Relaxed structures from a DFT study of Al on Ge's site at the 90° Shockley partial in Ge (Fd-3m)

They can include metastable forms and reference structures, such as a clean host or a free molecule. Learned potentials proposed many of the starting structures, and made any amorphous part.

The defect in the dipole's cell (AlGe575, charge +1), relaxed in r2SCAN:
576
Lattice="19.6782 -19.7375 0.0104 21.9969 19.7375 -0.0297 0 0 16.0607" pbc="T T T"
Ge 20.5 -16.852 0.015
Ge 22.786 -16.019 0.014
Ge 15.72 -13.573 0.019
Ge 22.689 -13.556 0.009
Ge 18.039 -12.743 0.013
Ge 24.971 -12.693 0.006
Ge 11.003 -10.291 0.008
Ge 18.015 -10.271 0.009
Ge 24.944 -10.247 0.003
Ge 20.336 -9.452 0.006
Ge 20.371 -6.985 0.007
Ge 27.269 -6.989 -0.006
Ge 15.728 -6.159 0.002
Ge 22.694 -6.163 0.002
Ge 29.577 -6.187 0.016
Ge 8.617 -6.143 0.009
Ge 8.531 -3.667 -0.002
Ge 15.833 -3.689 0.003
Ge 22.805 -3.698 0.004
Ge 29.614 -3.74 0.026
Ge 3.835 -2.877 0.021
Ge 18.204 -2.879 0.001
Ge 25.135 -2.876 -0.006
Ge 18.523 -0.424 0.01
Ge 1.129 0.415 0.03
Ge 20.857 0.417 -0.011
Ge 35.525 2.81 0.02
Ge 7.674 2.92 -0.004
Ge 21.157 2.872 0.001
Ge 14.361 3.019 0.017
Ge 23.503 3.7 -0.002
Ge 16.664 3.763 0.003
Ge 30.661 6.081 0.016
Ge 16.726 6.202 0.007
Ge 23.618 6.165 -0.001
Ge 19.032 7.004 -0.001
Ge 25.959 6.972 0.001
Ge 33.007 6.95 0.005
Ge 25.991 9.444 -0.002
Ge 12.16 9.46 -0.013
Ge 19.054 9.455 0.002
Ge 14.462 10.255 0.023
Ge 21.359 10.279 -0.006
Ge 28.323 10.259 0.009
Ge 21.321 12.74 -0.009
Ge 28.295 12.738 -0.005
Ge 16.724 13.509 -0.015
Ge 23.628 13.562 -0.011
Ge 23.526 16.026 -0.013
Ge 18.901 16.829 -0.018
Ge 3.493 -0.412 0.082
Ge 7.952 0.45 0.073
Ge 30.612 3.572 0.061
Ge 14.434 12.69 0.056
Ge 31.924 -2.971 0.152
Ge 13.927 0.641 0.275
Ge 32.491 -0.629 0.695
Ge 11.606 0.649 1.305
Ge 34.816 -0.612 1.727
Ge 11.044 3.001 1.843
Ge 12.199 -6.085 1.943
Ge 12.235 -3.58 1.876
Ge 24.341 0.407 1.936
Ge 8.717 7.069 1.939
Ge 17.03 -16.849 2.019
Ge 19.331 -16.02 2.022
Ge 19.224 -13.558 2.016
Ge 26.122 -13.523 1.999
Ge 14.475 -12.79 2.016
Ge 21.529 -12.735 2.014
Ge 14.506 -10.299 2.009
Ge 21.496 -10.273 2.01
Ge 28.377 -10.245 1.982
Ge 16.837 -9.459 2.017
Ge 30.692 -9.49 2.002
Ge 9.843 -9.437 2.025
Ge 23.8 -9.44 2.011
Ge 30.684 -7.07 2.008
Ge 16.875 -6.979 2.021
Ge 23.83 -6.985 2.01
Ge 9.845 -6.928 2.012
Ge 19.217 -6.167 2.016
Ge 26.139 -6.17 2.002
Ge 5.037 -3.688 2.035
Ge 19.328 -3.698 2.021
Ge 26.233 -3.716 2.005
Ge 35.223 -3.007 2.009
Ge 21.675 -2.873 2.009
Ge 28.542 -2.915 2.041
Ge 7.36 -2.826 2.043
Ge 14.677 -2.817 1.988
Ge 28.799 -0.458 1.959
Ge 21.971 -0.416 1.99
Ge 17.492 0.422 2.04
Ge 39.365 0.42 1.984
Ge 4.265 2.89 2.014
Ge 17.722 2.881 2.016
Ge 24.663 2.863 1.994
Al 34.158 3.509 1.994
Ge 27.056 3.643 1.988
Ge 20.043 3.702 2.01
Ge 6.512 3.77 1.981
Ge 13.275 3.897 1.998
Ge 34.15 6.031 1.988
Ge 27.137 6.127 1.997
Ge 20.153 6.163 2.008
Ge 13.301 6.303 2.012
Ge 29.499 6.918 2.036
Ge 15.612 7.033 2.015
Ge 22.472 6.991 2.005
Ge 29.513 9.423 2.014
Ge 15.614 9.463 2.026
Ge 22.508 9.456 2.005
Ge 17.91 10.278 2.009
Ge 24.829 10.277 2.003
Ge 17.868 12.726 2.007
Ge 24.802 12.747 2.001
Ge 20.16 13.552 2.001
Ge 27.123 13.578 2.003
Ge 20.053 16.006 1.991
Ge 22.336 16.847 1.992
Ge 22.013 19.312 2
Ge 32.974 -6.275 2.1
Ge 15.178 -0.385 2.087
Ge 4.671 0.435 2.087
Ge 31.723 2.741 2.117
Ge 32.957 -3.85 2.159
Ge 7.084 -0.355 2.197
Ge 31.075 0.361 2.41
Ge 11.742 -0.357 3.607
Ge 35.78 0.371 3.842
Ge 11.131 -2.766 3.91
Ge 38.178 -0.441 3.937
Ge 27.662 0.383 3.937
Ge 9.891 3.854 3.864
Ge 9.873 6.279 3.924
Ge 20.508 -16.848 4.029
Ge 22.791 -16.012 4.031
Ge 15.714 -13.59 4.009
Ge 22.684 -13.557 4.022
Ge 18.034 -12.755 4.02
Ge 24.975 -12.728 4.016
Ge 11.002 -10.301 4.033
Ge 18.015 -10.283 4.019
Ge 24.935 -10.281 4.014
Ge 20.336 -9.461 4.018
Ge 27.23 -9.465 3.998
Ge 13.332 -9.432 4.005
Ge 20.373 -6.995 4.018
Ge 27.233 -7.035 4.009
Ge 13.351 -6.927 3.986
Ge 29.544 -6.304 4.012
Ge 22.692 -6.166 4.015
Ge 8.686 -6.056 4.031
Ge 15.711 -6.132 4.026
Ge 29.57 -3.897 4.025
Ge 36.333 -3.768 4.04
Ge 22.801 -3.705 4.013
Ge 15.789 -3.649 4.035
Ge 8.672 -3.534 4.024
Ge 3.806 -2.887 4.032
Ge 18.181 -2.864 4.03
Ge 25.122 -2.883 4.008
Ge 3.475 -0.421 4.036
Ge 25.351 -0.424 3.985
Ge 1.149 0.423 4.011
Ge 20.874 0.414 4.033
Ge 28.16 2.817 4.043
Ge 35.489 2.833 3.967
Ge 14.297 2.908 3.982
Ge 21.17 2.872 4.015
Ge 7.623 3.019 4.015
Ge 16.608 3.71 4.018
Ge 23.517 3.696 4.002
Ge 37.803 3.672 4.002
Ge 16.703 6.166 4.021
Ge 23.63 6.167 4.008
Ge 33.007 6.935 3.99
Ge 19.014 6.981 4.013
Ge 25.974 6.977 4.001
Ge 12.162 7.072 4.016
Ge 19.043 9.436 4.012
Ge 12.154 9.492 4.021
Ge 26.01 9.459 4.005
Ge 14.469 10.245 4.041
Ge 21.348 10.267 4.013
Ge 28.348 10.292 4.013
Ge 21.312 12.729 4.009
Ge 28.343 12.79 4.006
Ge 16.723 13.524 4.024
Ge 23.617 13.552 4.006
Ge 23.506 16.013 3.999
Ge 18.906 16.844 3.998
Ge 18.503 -0.409 4.088
Ge 14.035 0.446 4.065
Ge 30.596 3.563 4.126
Ge 30.655 6.074 4.075
Ge 14.45 12.669 4.073
Ge 31.801 -2.999 4.18
Ge 8.049 0.63 4.299
Ge 31.236 -0.646 4.71
Ge 10.36 0.638 5.341
Ge 28.917 -0.643 5.748
Ge 34.894 -0.455 5.946
Ge 39.355 0.411 5.94
Ge 10.925 2.981 5.872
Ge 17.026 -16.858 6.031
Ge 19.328 -16.029 6.041
Ge 19.216 -13.565 6.031
Ge 26.12 -13.508 6.039
Ge 14.546 -12.749 6.021
Ge 21.522 -12.743 6.031
Ge 14.521 -10.268 6.011
Ge 21.487 -10.282 6.029
Ge 28.383 -10.256 6.001
Ge 16.853 -9.451 6.023
Ge 23.791 -9.458 6.021
Ge 30.685 -9.461 6.037
Ge 9.839 -9.438 6.037
Ge 16.887 -6.979 6.022
Ge 23.813 -7.006 6.024
Ge 30.679 -7.038 6.044
Ge 9.844 -6.936 6.037
Ge 19.227 -6.169 6.024
Ge 26.119 -6.203 6.016
Ge 12.192 -6.092 6.009
Ge 26.182 -3.765 6.02
Ge 5.02 -3.709 6.029
Ge 19.341 -3.704 6.025
Ge 12.222 -3.589 5.985
Ge 28.484 -3.02 6.007
Ge 21.687 -2.874 6.022
Ge 35.171 -2.923 6.028
Ge 7.323 -2.821 6.02
Ge 21.987 -0.419 6.035
Ge 24.319 0.422 6.014
Ge 4.269 2.902 6.028
Ge 17.708 2.874 6.029
Ge 24.635 2.877 6.025
Ge 13.235 3.742 5.998
Ge 20.039 3.695 6.019
Ge 27.003 3.685 6.022
Ge 34.335 3.652 6.018
Ge 6.523 3.792 6.043
Ge 34.223 6.134 6.002
Ge 13.269 6.189 6.008
Ge 20.15 6.16 6.021
Ge 27.117 6.156 6.022
Ge 8.732 7.048 5.958
Ge 15.577 6.988 6.029
Ge 22.474 6.981 6.016
Ge 29.473 6.958 6.046
Ge 15.597 9.431 6.045
Ge 22.507 9.447 6.017
Ge 29.503 9.448 6.029
Ge 17.901 10.245 6.02
Ge 24.829 10.264 6.014
Ge 17.873 12.691 6.016
Ge 24.796 12.734 6.011
Ge 20.155 13.553 6.015
Ge 27.115 13.56 6.012
Ge 20.059 16.014 6.009
Ge 22.344 16.85 6.009
Ge 22.038 19.32 5.984
Ge 32.98 -6.265 6.086
Ge 32.952 -3.843 6.14
Ge 14.632 -2.816 6.067
Ge 6.804 -0.382 6.13
Ge 4.502 0.432 6.069
Ge 17.32 0.427 6.096
Ge 31.995 2.808 6.121
Ge 14.895 -0.347 6.204
Ge 32.616 0.392 6.425
Ge 10.229 -0.39 7.62
Ge 10.855 -2.803 7.917
Ge 27.951 0.346 7.85
Ge 36.037 0.382 7.921
Ge 9.893 3.842 7.912
Ge 20.508 -16.852 8.047
Ge 22.792 -16.018 8.046
Ge 15.726 -13.567 8.037
Ge 22.69 -13.556 8.039
Ge 18.046 -12.741 8.041
Ge 24.972 -12.692 8.037
Ge 11.007 -10.299 8.044
Ge 18.015 -10.27 8.038
Ge 24.945 -10.247 8.033
Ge 13.343 -9.458 8.022
Ge 20.337 -9.452 8.036
Ge 27.248 -9.431 8.009
Ge 13.375 -6.969 8
Ge 20.371 -6.985 8.038
Ge 27.268 -6.989 8.024
Ge 15.728 -6.161 8.032
Ge 22.695 -6.163 8.033
Ge 29.577 -6.189 8.046
Ge 8.616 -6.141 8.041
Ge 36.322 -3.795 8.01
Ge 8.531 -3.665 8.03
Ge 15.833 -3.69 8.034
Ge 22.806 -3.697 8.035
Ge 18.204 -2.88 8.032
Ge 25.137 -2.875 8.025
Ge 18.523 -0.425 8.041
Ge 25.525 -0.429 7.958
Ge 38.341 -0.431 7.982
Ge 20.856 0.416 8.02
Ge 28.214 2.815 7.985
Ge 35.515 2.822 8.036
Ge 7.675 2.92 8.026
Ge 21.155 2.871 8.033
Ge 14.361 3.019 8.047
Ge 23.5 3.7 8.031
Ge 37.825 3.701 8.021
Ge 16.663 3.764 8.034
Ge 30.654 6.087 8.041
Ge 16.726 6.202 8.037
Ge 23.617 6.165 8.03
Ge 9.865 6.265 7.967
Ge 33.003 6.931 8.012
Ge 12.166 7.038 8.01
Ge 19.032 7.004 8.029
Ge 25.959 6.973 8.031
Ge 25.99 9.444 8.029
Ge 12.16 9.46 8.017
Ge 19.054 9.455 8.032
Ge 21.358 10.279 8.025
Ge 28.323 10.258 8.039
Ge 21.321 12.74 8.022
Ge 28.296 12.738 8.026
Ge 16.725 13.506 8.015
Ge 23.628 13.562 8.02
Ge 23.526 16.026 8.018
Ge 18.897 16.835 8.013
Ge 29.611 -3.742 8.055
Ge 3.835 -2.878 8.052
Ge 3.495 -0.412 8.113
Ge 1.132 0.415 8.061
Ge 7.952 0.45 8.103
Ge 30.63 3.582 8.061
Ge 14.462 10.255 8.053
Ge 14.434 12.689 8.085
Ge 31.922 -2.979 8.181
Ge 13.927 0.641 8.306
Ge 32.487 -0.636 8.708
Ge 11.605 0.649 9.336
Ge 34.798 -0.63 9.754
Ge 12.234 -3.58 9.906
Ge 11.044 3.002 9.873
Ge 19.227 -13.555 10.047
Ge 26.123 -13.523 10.029
Ge 14.501 -12.799 10.047
Ge 21.532 -12.733 10.044
Ge 14.497 -10.301 10.04
Ge 21.498 -10.271 10.041
Ge 28.377 -10.245 10.013
Ge 16.835 -9.466 10.048
Ge 30.692 -9.491 10.033
Ge 23.802 -9.438 10.041
Ge 30.683 -7.071 10.038
Ge 23.832 -6.983 10.04
Ge 9.845 -6.929 10.043
Ge 19.215 -6.171 10.046
Ge 26.143 -6.166 10.033
Ge 12.198 -6.085 9.974
Ge 26.238 -3.711 10.036
Ge 35.222 -3.02 10.038
Ge 21.675 -2.875 10.039
Ge 14.677 -2.817 10.019
Ge 21.971 -0.417 10.021
Ge 28.812 -0.446 9.989
Ge 24.342 0.407 9.966
Ge 39.367 0.42 10.016
Ge 4.271 2.89 10.045
Ge 17.72 2.881 10.046
Ge 24.664 2.862 10.024
Ge 34.175 3.53 10.029
Ge 27.059 3.645 10.018
Ge 20.04 3.702 10.04
Ge 6.516 3.77 10.011
Ge 13.274 3.897 10.028
Ge 27.135 6.128 10.027
Ge 34.156 6.053 10.022
Ge 20.152 6.163 10.038
Ge 13.301 6.303 10.042
Ge 15.612 7.033 10.045
Ge 22.471 6.991 10.035
Ge 8.718 7.069 9.969
Ge 29.512 9.424 10.044
Ge 22.507 9.456 10.036
Ge 17.91 10.277 10.039
Ge 24.828 10.278 10.033
Ge 17.869 12.724 10.037
Ge 24.802 12.747 10.031
Ge 20.159 13.554 10.031
Ge 27.122 13.578 10.033
Ge 20.052 16.01 10.021
Ge 22.335 16.847 10.022
Ge 22.016 19.312 10.031
Ge 17.041 -16.851 10.05
Ge 19.34 -16.017 10.053
Ge 9.843 -9.439 10.055
Ge 16.872 -6.984 10.052
Ge 32.973 -6.278 10.13
Ge 5.038 -3.689 10.065
Ge 19.327 -3.7 10.052
Ge 28.55 -2.908 10.072
Ge 7.359 -2.824 10.073
Ge 15.178 -0.385 10.117
Ge 4.673 0.436 10.118
Ge 17.491 0.421 10.07
Ge 31.713 2.767 10.143
Ge 29.498 6.919 10.067
Ge 15.614 9.463 10.056
Ge 32.953 -3.853 10.19
Ge 7.085 -0.354 10.227
Ge 31.106 0.356 10.448
Ge 11.742 -0.357 11.638
Ge 11.131 -2.766 11.941
Ge 35.757 0.356 11.858
Ge 9.892 3.854 11.895
Ge 24.976 -12.727 12.047
Ge 24.936 -10.28 12.045
Ge 20.337 -9.461 12.048
Ge 27.231 -9.464 12.028
Ge 13.333 -9.433 12.04
Ge 20.373 -6.995 12.048
Ge 27.234 -7.034 12.039
Ge 13.35 -6.927 12.016
Ge 29.545 -6.303 12.043
Ge 22.693 -6.166 12.046
Ge 22.802 -3.705 12.044
Ge 25.124 -2.882 12.038
Ge 25.355 -0.423 12.014
Ge 38.172 -0.434 11.967
Ge 1.152 0.423 12.04
Ge 27.669 0.384 11.968
Ge 35.479 2.829 12.007
Ge 14.296 2.908 12.013
Ge 21.168 2.872 12.044
Ge 7.624 3.019 12.046
Ge 16.607 3.71 12.048
Ge 23.515 3.697 12.031
Ge 37.808 3.681 12.02
Ge 23.629 6.167 12.037
Ge 9.873 6.279 11.954
Ge 33.003 6.92 12.047
Ge 19.013 6.981 12.044
Ge 25.974 6.978 12.032
Ge 12.162 7.072 12.046
Ge 19.043 9.436 12.043
Ge 26.009 9.46 12.035
Ge 21.347 10.267 12.042
Ge 28.347 10.292 12.044
Ge 21.312 12.729 12.038
Ge 28.343 12.79 12.035
Ge 23.616 13.552 12.036
Ge 23.507 16.013 12.029
Ge 18.902 16.848 12.028
Ge 20.517 -16.848 12.058
Ge 22.797 -16.01 12.059
Ge 15.719 -13.585 12.052
Ge 22.686 -13.555 12.053
Ge 18.041 -12.753 12.052
Ge 11.005 -10.307 12.059
Ge 18.015 -10.283 12.051
Ge 8.685 -6.054 12.06
Ge 15.71 -6.133 12.056
Ge 29.572 -3.896 12.057
Ge 36.334 -3.773 12.072
Ge 15.788 -3.65 12.065
Ge 8.672 -3.533 12.053
Ge 3.807 -2.888 12.062
Ge 18.181 -2.865 12.06
Ge 3.478 -0.422 12.066
Ge 18.502 -0.409 12.118
Ge 14.035 0.446 12.096
Ge 20.873 0.414 12.063
Ge 28.171 2.817 12.066
Ge 30.648 6.079 12.112
Ge 16.702 6.166 12.052
Ge 12.154 9.492 12.052
Ge 14.469 10.245 12.072
Ge 14.449 12.669 12.105
Ge 16.724 13.521 12.054
Ge 31.802 -2.999 12.213
Ge 30.618 3.574 12.186
Ge 8.05 0.63 12.33
Ge 31.243 -0.644 12.755
Ge 10.36 0.638 13.372
Ge 28.918 -0.64 13.782
Ge 10.925 2.98 13.903
Ge 14.522 -10.267 14.046
Ge 28.383 -10.256 14.031
Ge 26.12 -6.202 14.047
Ge 12.192 -6.092 14.04
Ge 12.221 -3.589 14.015
Ge 28.486 -3.019 14.039
Ge 34.893 -0.459 13.98
Ge 24.319 0.422 14.043
Ge 39.355 0.41 13.971
Ge 24.636 2.877 14.049
Ge 13.235 3.742 14.029
Ge 20.039 3.695 14.049
Ge 27.005 3.685 14.047
Ge 13.269 6.189 14.039
Ge 8.732 7.048 13.988
Ge 22.474 6.981 14.046
Ge 22.507 9.447 14.047
Ge 24.829 10.264 14.045
Ge 17.873 12.691 14.048
Ge 24.796 12.734 14.041
Ge 20.155 13.552 14.043
Ge 27.115 13.56 14.042
Ge 20.059 16.014 14.038
Ge 22.345 16.85 14.038
Ge 22.038 19.32 14.01
Ge 17.026 -16.858 14.061
Ge 19.328 -16.029 14.06
Ge 19.216 -13.565 14.065
Ge 26.12 -13.508 14.069
Ge 14.546 -12.748 14.062
Ge 21.522 -12.743 14.062
Ge 21.487 -10.282 14.059
Ge 16.853 -9.45 14.056
Ge 23.792 -9.457 14.051
Ge 30.685 -9.46 14.068
Ge 9.838 -9.437 14.064
Ge 16.887 -6.978 14.053
Ge 23.814 -7.006 14.055
Ge 30.679 -7.038 14.074
Ge 9.844 -6.935 14.061
Ge 32.979 -6.265 14.118
Ge 19.227 -6.168 14.054
Ge 26.183 -3.764 14.051
Ge 5.02 -3.709 14.059
Ge 19.341 -3.704 14.055
Ge 21.687 -2.874 14.052
Ge 35.171 -2.925 14.055
Ge 7.323 -2.821 14.05
Ge 14.632 -2.816 14.098
Ge 21.987 -0.419 14.064
Ge 4.502 0.432 14.099
Ge 17.32 0.427 14.126
Ge 4.269 2.902 14.059
Ge 17.708 2.874 14.059
Ge 34.34 3.654 14.063
Ge 6.523 3.793 14.074
Ge 34.224 6.135 14.055
Ge 20.15 6.16 14.051
Ge 27.118 6.156 14.051
Ge 15.577 6.988 14.06
Ge 29.473 6.958 14.089
Ge 15.597 9.43 14.076
Ge 29.503 9.449 14.06
Ge 17.901 10.245 14.051
Ge 32.952 -3.843 14.174
Ge 6.804 -0.382 14.16
Ge 14.895 -0.347 14.234
Ge 31.998 2.812 14.182
Ge 32.62 0.394 14.472
Ge 10.229 -0.39 15.651
Ge 10.855 -2.803 15.948
Ge 27.944 0.347 15.882
Ge 36.053 0.386 15.936
Ge 9.893 3.842 15.943
Ge 27.248 -9.431 16.039
Ge 13.376 -6.968 16.03
Ge 36.321 -3.791 16.043
Ge 25.522 -0.43 15.987
Ge 38.344 -0.442 16.011
Ge 28.205 2.817 16.009
Ge 37.817 3.691 16.037
Ge 9.865 6.264 15.997
Ge 12.166 7.038 16.041
Ge 13.342 -9.456 16.056
